Relaxed structures: P6/mmm YGa2(0001) on R-3m CdCN2(01-12)

5 cells of YGa2(0001) on 4 of CdCN2(01-12), with [1-100] along [2-1-10]; the film is strained by +1.3% and −2.0% in the plane and +0.6% along its normal. The learned potential PET-MAD placed the film on the substrate, for up to three pairs of terminations. DFT then relaxed up to 6 Å on each side of the interface, with the rest of the substrate held and the rest of the film rigid, and the same atoms of each slab alone.

The interface (28 C, 28 Cd, 30 Ga, 56 N and 15 Y atoms), relaxed in r2SCAN+rVV10:
157
Lattice="-7.0657 0 0 -3.5329 -10.5452 0 0 0 43.2" pbc="T T F"
N -8.829 -8.666 6.515
N -5.296 -8.666 6.515
N -5.296 -3.394 6.515
N -1.763 -3.394 6.515
C -8.829 -9.841 6.827
C -5.296 -9.841 6.827
C -5.296 -4.569 6.827
C -1.764 -4.569 6.827
Cd -7.062 -7.275 6.914
Cd -3.53 -7.275 6.914
Cd -7.062 -2.002 6.914
Cd -3.53 -2.002 6.914
N -8.83 -5.762 7.164
N -5.297 -5.762 7.164
N -5.297 -0.49 7.164
N -1.764 -0.49 7.164
N -7.067 -7.413 9.266
N -3.534 -7.413 9.266
N -7.067 -2.14 9.266
N -3.534 -2.14 9.266
Cd -8.833 -5.924 9.603
Cd -5.3 -5.924 9.603
Cd -5.3 -0.651 9.603
Cd -1.767 -0.651 9.603
C -7.066 -8.567 9.674
C -3.533 -8.567 9.674
C -7.066 -3.294 9.674
C -3.533 -3.294 9.674
N -7.065 -9.723 10.081
N -3.532 -9.723 10.081
N -7.065 -4.451 10.081
N -3.532 -4.451 10.081
N -8.832 -6.237 11.964
N -5.299 -6.237 11.964
N -5.299 -0.964 11.964
N -1.766 -0.964 11.964
Cd -7.066 -10.007 12.44
Cd -3.533 -10.007 12.44
C -8.832 -7.371 12.44
C -5.299 -7.371 12.44
Cd -7.066 -4.734 12.44
Cd -3.533 -4.734 12.44
C -5.299 -2.098 12.44
C -1.766 -2.098 12.44
N -8.832 -8.505 12.915
N -5.299 -8.505 12.915
N -5.299 -3.232 12.915
N -1.766 -3.232 12.915
N -7.066 -10.325 14.785
N -3.533 -10.325 14.785
N -7.066 -5.053 14.785
N -3.533 -5.053 14.785
Cd -8.832 -8.823 15.261
Cd -5.299 -8.823 15.261
C -7.066 -6.187 15.261
C -3.533 -6.187 15.261
Cd -5.299 -3.551 15.261
Cd -1.766 -3.551 15.261
C -7.066 -0.914 15.261
C -3.533 -0.914 15.261
N -7.066 -7.321 15.737
N -3.533 -7.321 15.737
N -7.066 -2.049 15.737
N -3.533 -2.049 15.737
N -8.832 -9.142 17.606
N -5.299 -9.142 17.606
N -5.299 -3.869 17.606
N -1.766 -3.869 17.606
C -8.832 -10.276 18.082
C -5.299 -10.276 18.082
Cd -7.066 -7.64 18.082
Cd -3.533 -7.64 18.082
C -5.299 -5.003 18.082
C -1.766 -5.003 18.082
Cd -7.066 -2.367 18.082
Cd -3.533 -2.367 18.082
N -8.832 -6.138 18.558
N -5.299 -6.138 18.558
N -5.299 -0.865 18.558
N -1.766 -0.865 18.558
N -7.183 -8.033 20.395
N -3.625 -7.984 20.365
N -6.93 -2.674 20.394
N -3.567 -2.713 20.429
C -3.469 -9.113 20.807
C -7.045 -3.825 20.808
Cd -5.184 -1.129 20.828
C -7.054 -9.131 20.907
C -3.606 -3.837 20.924
Cd -1.668 -1.241 20.902
Cd -8.907 -6.46 20.999
Cd -5.38 -6.475 20.961
N -10.403 -10.226 21.333
N -7.151 -4.951 21.287
N -6.923 -10.239 21.457
N -3.635 -4.948 21.454
N -1.709 -2.236 22.929
N -9.25 -7.398 23.102
N -5.701 -7.306 23.087
Cd -5.989 -9.897 23.572
Cd -3.345 -9.43 23.601
Cd -7.245 -4.292 23.672
Cd -3.914 -4.709 23.878
C -2.028 -2.085 24.083
C -9.09 -7.166 24.279
C -5.961 -7.149 24.253
N -8.028 -9.997 24.553
C -5.033 -0.516 24.896
N -5.624 -1.533 25.226
N -2.297 -1.956 25.295
N -6.157 -7.101 25.496
N -9.019 -7.041 25.521
Y -4.082 -2.834 26.534
Y -0.575 -0.941 26.499
Y -7.617 -8.812 26.566
Y -4.078 -7.047 26.631
Y -7.59 -5.355 26.562
Ga -9.95 -9.233 28.409
Ga -5.286 -9.217 28.53
Ga -2.873 -4.992 28.485
Ga -6.475 -2.921 28.45
Ga -2.941 -0.767 28.545
Ga -5.281 -5.01 28.61
Ga -1.765 -2.873 28.824
Ga -5.306 -0.8 28.827
Ga -8.828 -7.11 28.924
Ga -6.442 -7.111 28.879
Y -7.63 -9.265 30.735
Y -4.105 -7.12 30.732
Y -7.628 -4.966 30.75
Y -4.13 -2.916 30.704
Y -0.591 -0.753 30.692
Ga -9.987 -9.222 32.75
Ga -5.298 -9.222 32.76
Ga -8.831 -7.113 32.76
Ga -6.454 -7.113 32.75
Ga -5.299 -5.004 32.76
Ga -2.921 -5.004 32.75
Ga -6.454 -2.895 32.75
Ga -1.766 -2.895 32.76
Ga -5.298 -0.786 32.76
Ga -2.921 -0.786 32.75
Y -7.643 -9.224 34.805
Y -4.11 -7.115 34.805
Y -7.643 -5.006 34.805
Y -4.11 -2.897 34.805
Y -0.577 -0.787 34.805
Ga -9.991 -9.226 36.639
Ga -5.303 -9.225 36.64
Ga -8.836 -7.116 36.64
Ga -6.458 -7.117 36.639
Ga -5.303 -5.007 36.64
Ga -2.925 -5.008 36.639
Ga -6.458 -2.899 36.639
Ga -1.77 -2.898 36.64
Ga -5.303 -0.789 36.64
Ga -2.925 -0.79 36.639

The strained slab of P6/mmm YGa2(0001) alone (30 Ga and 15 Y atoms), relaxed in r2SCAN+rVV10:
45
Lattice="-7.0657 0 0 -3.5329 -10.5452 0 0 0 23.04" pbc="T T F"
Y -7.652 -9.232 6.594
Y -4.121 -7.122 6.593
Y -7.652 -5.015 6.594
Y -4.121 -2.908 6.594
Y -0.585 -0.798 6.593
Ga -9.997 -9.234 8.445
Ga -2.931 -0.797 8.446
Ga -5.313 -9.233 8.51
Ga -8.847 -7.123 8.506
Ga -6.464 -7.125 8.452
Ga -5.314 -5.015 8.508
Ga -2.932 -5.016 8.454
Ga -6.464 -2.906 8.45
Ga -1.781 -2.905 8.505
Ga -5.313 -0.796 8.514
Y -7.656 -9.232 10.576
Y -4.123 -7.123 10.576
Y -7.656 -5.015 10.576
Y -4.123 -2.905 10.576
Y -0.59 -0.796 10.576
Ga -10 -9.232 12.569
Ga -5.311 -9.232 12.579
Ga -8.844 -7.123 12.579
Ga -6.467 -7.123 12.569
Ga -5.311 -5.014 12.579
Ga -2.934 -5.014 12.569
Ga -6.467 -2.905 12.569
Ga -1.778 -2.905 12.579
Ga -5.311 -0.796 12.579
Ga -2.934 -0.796 12.569
Y -7.656 -9.234 14.624
Y -4.123 -7.125 14.624
Y -7.656 -5.016 14.624
Y -4.123 -2.907 14.624
Y -0.59 -0.798 14.624
Ga -10.004 -9.236 16.458
Ga -5.316 -9.235 16.459
Ga -8.849 -7.126 16.459
Ga -6.471 -7.127 16.458
Ga -5.316 -5.017 16.459
Ga -2.938 -5.018 16.458
Ga -6.471 -2.909 16.458
Ga -1.783 -2.908 16.459
Ga -5.316 -0.799 16.459
Ga -2.938 -0.8 16.458
